Relaxed structures from a DFT study of these cases:
- B in place of one Sc atom in the top plane of the Sc-terminated ScSi(010) surface; axes c < a < b
- B in place of one Sc atom 2.6 Å below the Sc-terminated ScSi(010) surface; axes c < a < b
- B in place of one Sc atom 4.8 Å below the Sc-terminated ScSi(010) surface; axes c < a < b

They can include metastable forms, forms that only their symmetry keeps from distorting, and reference structures, such as a clean host or a free molecule. Many lattices were held, and may come from another functional. Learned potentials proposed many of the starting structures, and made any amorphous part.

A slab (1 B, 23 Sc and 24 Si atoms), relaxed in rev-vdW-DF2 with the first 16 atoms held:
48
Lattice="7.9506 0 0 -3.9753 7.3165 0 0 0 26.1" pbc="T T F"
Sc 1.988 2.744 5.5
Sc 5.963 2.744 5.5
Sc -1.988 6.402 5.5
Sc 1.988 6.402 5.5
Si 0 0.915 6.062
Si 3.975 0.915 6.062
Si 0 4.573 6.062
Si 3.975 4.573 6.062
Si 0 2.744 7.682
Si 3.975 2.744 7.682
Si 0 6.402 7.682
Si 3.975 6.402 7.682
Sc 1.988 0.915 8.244
Sc 5.963 0.915 8.244
Sc -1.988 4.573 8.244
Sc 1.988 4.573 8.244
Sc 0 2.751 10.432
Sc 3.973 2.751 10.428
Sc -0.002 6.394 10.428
Sc 3.975 6.394 10.432
Si 1.967 0.914 11.003
Si 5.982 0.914 10.977
Si -1.99 4.581 11.009
Si 1.986 4.564 11.008
Si 1.971 2.749 12.641
Si 5.976 2.753 12.595
Si -2.004 6.396 12.641
Si 2.001 6.392 12.595
Sc 3.971 0.914 13.018
Sc -0.001 0.914 13.215
Sc -0.002 4.572 13.214
Sc 3.973 4.573 13.214
Sc 5.961 2.806 15.351
Sc 1.986 6.341 15.351
Si 4.124 0.914 15.502
Sc 1.999 2.638 15.513
Sc -1.977 6.508 15.513
Si -0.044 0.915 16.003
Si -0.038 4.588 16.022
Si 3.938 4.559 16.023
B 3.266 0.916 17.272
Si -0.044 2.735 17.614
Si 3.931 6.413 17.614
Si 3.803 2.773 17.82
Si -0.172 6.375 17.818
Sc 5.8 0.915 17.912
Sc -2.088 4.479 18.1
Sc 1.887 4.669 18.1

A slab (1 B, 23 Sc and 24 Si atoms), relaxed in rev-vdW-DF2 with the first 16 atoms held:
48
Lattice="7.9506 0 0 -3.9753 7.3165 0 0 0 26.1" pbc="T T F"
Sc 1.988 2.744 5.5
Sc 5.963 2.744 5.5
Sc -1.988 6.402 5.5
Sc 1.988 6.402 5.5
Si 0 0.915 6.062
Si 3.975 0.915 6.062
Si 0 4.573 6.062
Si 3.975 4.573 6.062
Si 0 2.744 7.682
Si 3.975 2.744 7.682
Si 0 6.402 7.682
Si 3.975 6.402 7.682
Sc 1.988 0.915 8.244
Sc 5.963 0.915 8.244
Sc -1.988 4.573 8.244
Sc 1.988 4.573 8.244
Sc -0.003 2.744 10.431
Sc 3.975 2.744 10.431
Sc -0.002 6.405 10.428
Sc 3.974 6.405 10.428
Si 1.986 0.912 10.996
Si 5.961 0.918 11.009
Si -1.99 4.572 11
Si 1.986 4.58 10.988
Si 1.985 2.749 12.584
Si 5.961 2.743 12.622
Si -1.99 6.402 12.607
Si 1.985 6.402 12.607
Sc 0.006 0.911 13.204
Sc 3.965 0.911 13.205
Sc -0.006 4.582 13.175
Sc 3.977 4.582 13.175
Sc 1.985 2.764 15.316
Sc 5.961 2.688 15.374
Sc -1.99 6.375 15.375
Sc 1.985 6.359 15.353
Si -0.018 4.565 15.936
Si 3.988 4.566 15.935
Si 0.017 0.885 15.96
Si 3.953 0.886 15.961
B 1.987 2.306 17.607
Si 0.038 2.691 17.646
Si 3.935 2.693 17.646
Si -0.09 6.396 17.562
Si 4.062 6.396 17.562
Sc 5.961 0.821 17.988
Sc -1.989 4.493 18.022
Sc 1.986 4.629 18.004

A slab (1 B, 23 Sc and 24 Si atoms), relaxed in rev-vdW-DF2 with the first 16 atoms held:
48
Lattice="7.9506 0 0 -3.9753 7.3165 0 0 0 26.1" pbc="T T F"
Sc 1.988 2.744 5.5
Sc 5.963 2.744 5.5
Sc -1.988 6.402 5.5
Sc 1.988 6.402 5.5
Si 0 0.915 6.062
Si 3.975 0.915 6.062
Si 0 4.573 6.062
Si 3.975 4.573 6.062
Si 0 2.744 7.682
Si 3.975 2.744 7.682
Si 0 6.402 7.682
Si 3.975 6.402 7.682
Sc 1.988 0.915 8.244
Sc 5.963 0.915 8.244
Sc -1.988 4.573 8.244
Sc 1.988 4.573 8.244
Sc -0.009 6.418 10.422
Sc 3.981 6.418 10.422
Sc 0.015 2.752 10.453
Sc 3.957 2.752 10.453
Si 1.985 0.915 10.996
Si 5.961 0.947 10.979
Si -1.99 4.572 10.985
Si 1.986 4.571 11.015
Si 1.986 6.462 12.545
Si 5.96 2.748 12.615
Si -1.99 6.398 12.599
Si 1.985 2.759 12.787
Sc 0.036 4.592 13.144
Sc 3.934 4.592 13.144
Sc 0.009 0.908 13.175
Sc 3.962 0.908 13.175
B 1.984 4.046 14.694
Sc 5.958 2.583 15.34
Sc -1.992 6.169 15.332
Sc 1.983 6.385 15.315
Si 0.138 4.299 15.779
Si 3.828 4.298 15.779
Si 0.062 0.785 15.924
Si 3.903 0.785 15.924
Si 0.042 6.205 17.499
Si 3.922 6.206 17.498
Si 0.015 2.562 17.583
Si 3.95 2.561 17.583
Sc 1.982 0.703 17.896
Sc 1.983 4.343 17.873
Sc -1.994 4.377 17.917
Sc 5.958 0.77 17.994

A slab (1 B, 23 Sc and 24 Si atoms), relaxed in rev-vdW-DF2 with the first 16 atoms held:
48
Lattice="7.9506 0 0 -3.9753 7.3165 0 0 0 26.1" pbc="T T F"
Sc 1.988 2.744 5.5
Sc 5.963 2.744 5.5
Sc -1.988 6.402 5.5
Sc 1.988 6.402 5.5
Si 0 0.915 6.062
Si 3.975 0.915 6.062
Si 0 4.573 6.062
Si 3.975 4.573 6.062
Si 0 2.744 7.682
Si 3.975 2.744 7.682
Si 0 6.402 7.682
Si 3.975 6.402 7.682
Sc 1.988 0.915 8.244
Sc 5.963 0.915 8.244
Sc -1.988 4.573 8.244
Sc 1.988 4.573 8.244
Sc 0.003 2.744 10.411
Sc 3.975 2.744 10.429
Sc 0 6.42 10.429
Sc 3.976 6.384 10.429
Si 1.974 0.935 11.037
Si 5.97 0.915 10.971
Si -1.98 4.573 10.972
Si 1.973 4.553 11.036
Si 5.964 2.744 12.566
Si -1.972 6.401 12.601
Si 2.003 6.403 12.6
Si 1.975 2.744 12.793
Sc -0.004 0.886 13.119
Sc -0.004 4.6 13.119
Sc 4.018 0.916 13.184
Sc 4.018 4.571 13.183
B 0.606 2.742 14.464
Sc 6.165 2.742 15.308
Sc -1.785 6.329 15.355
Sc 2.19 6.471 15.355
Si 0.328 1.016 15.799
Si 0.328 4.467 15.799
Si 4.119 0.934 15.934
Si 4.119 4.549 15.933
Si 4.162 2.742 17.537
Si 0.221 2.741 17.552
Si 0.218 6.423 17.619
Si 4.194 6.376 17.619
Sc 2.173 0.922 17.913
Sc 6.201 0.935 17.942
Sc -1.75 4.547 17.942
Sc 2.173 4.561 17.913

A slab (1 B, 23 Sc and 24 Si atoms), relaxed in rev-vdW-DF2 with the first 16 atoms held:
48
Lattice="7.9506 0 0 -3.9753 7.3165 0 0 0 26.1" pbc="T T F"
Sc 1.988 2.744 5.5
Sc 5.963 2.744 5.5
Sc -1.988 6.402 5.5
Sc 1.988 6.402 5.5
Si 0 0.915 6.062
Si 3.975 0.915 6.062
Si 0 4.573 6.062
Si 3.975 4.573 6.062
Si 0 2.744 7.682
Si 3.975 2.744 7.682
Si 0 6.402 7.682
Si 3.975 6.402 7.682
Sc 1.988 0.915 8.244
Sc 5.963 0.915 8.244
Sc -1.988 4.573 8.244
Sc 1.988 4.573 8.244
Sc -0.002 2.743 10.43
Sc 3.973 2.743 10.43
Sc -0.003 6.402 10.438
Sc 3.973 6.402 10.438
Si 1.984 0.919 10.999
Si 5.962 0.92 10.996
Si -1.989 4.567 10.996
Si 1.984 4.568 10.998
Si 1.987 2.744 12.617
Si 5.962 2.744 12.61
Si -1.989 6.404 12.62
Si 1.986 6.399 12.62
Sc 0.004 0.917 13.184
Sc 3.968 0.914 13.173
Sc 0.004 4.57 13.184
Sc 3.969 4.573 13.173
Sc 5.959 2.743 15.348
Sc -2.004 6.344 15.383
Sc 1.972 6.458 15.383
Si 3.894 1.012 15.934
Si 3.894 4.474 15.936
Si 0.036 0.93 15.968
Si 0.037 4.556 15.967
B 4.085 2.743 17.11
Si -0.021 2.743 17.574
Si -0.018 6.363 17.559
Si 3.957 6.44 17.562
Sc 2.111 1.068 17.988
Sc 2.111 4.418 17.988
Sc 5.785 1.069 18.062
Sc -2.165 4.417 18.062
Si 3.897 2.743 19.174

A slab (1 B, 23 Sc and 24 Si atoms), relaxed in rev-vdW-DF2 with the first 16 atoms held:
48
Lattice="7.9506 0 0 -3.9753 7.3165 0 0 0 26.1" pbc="T T F"
Sc 1.988 2.744 5.5
Sc 5.963 2.744 5.5
Sc -1.988 6.402 5.5
Sc 1.988 6.402 5.5
Si 0 0.915 6.062
Si 3.975 0.915 6.062
Si 0 4.573 6.062
Si 3.975 4.573 6.062
Si 0 2.744 7.682
Si 3.975 2.744 7.682
Si 0 6.402 7.682
Si 3.975 6.402 7.682
Sc 1.988 0.915 8.244
Sc 5.963 0.915 8.244
Sc -1.988 4.573 8.244
Sc 1.988 4.573 8.244
Sc -0.001 2.759 10.422
Sc 3.974 2.759 10.41
Sc -0.001 6.432 10.435
Sc 3.974 6.362 10.408
Si 1.951 0.92 11.029
Si 5.997 0.92 11.029
Si -1.961 4.572 10.976
Si 1.959 4.571 10.976
Si -1.89 6.35 12.564
Si 1.889 6.35 12.564
Si 1.824 2.812 12.651
Si 6.124 2.813 12.651
Sc 3.974 4.571 13.122
Sc -0.001 0.739 13.153
Sc 3.974 0.984 13.154
B -0.002 3.054 13.805
Sc 1.965 2.605 15.31
Sc 5.98 2.604 15.309
Sc -1.978 6.323 15.316
Sc 1.972 6.323 15.316
Si -0.003 4.445 15.507
Si 3.973 4.471 15.844
Si -0.003 0.749 15.92
Si 3.973 0.811 15.886
Si -0.003 2.647 17.471
Si 3.972 2.657 17.526
Si -0.003 6.32 17.587
Si 3.973 6.267 17.559
Sc -1.936 4.466 17.838
Sc 1.93 4.466 17.838
Sc 1.989 0.806 17.954
Sc 5.955 0.806 17.954
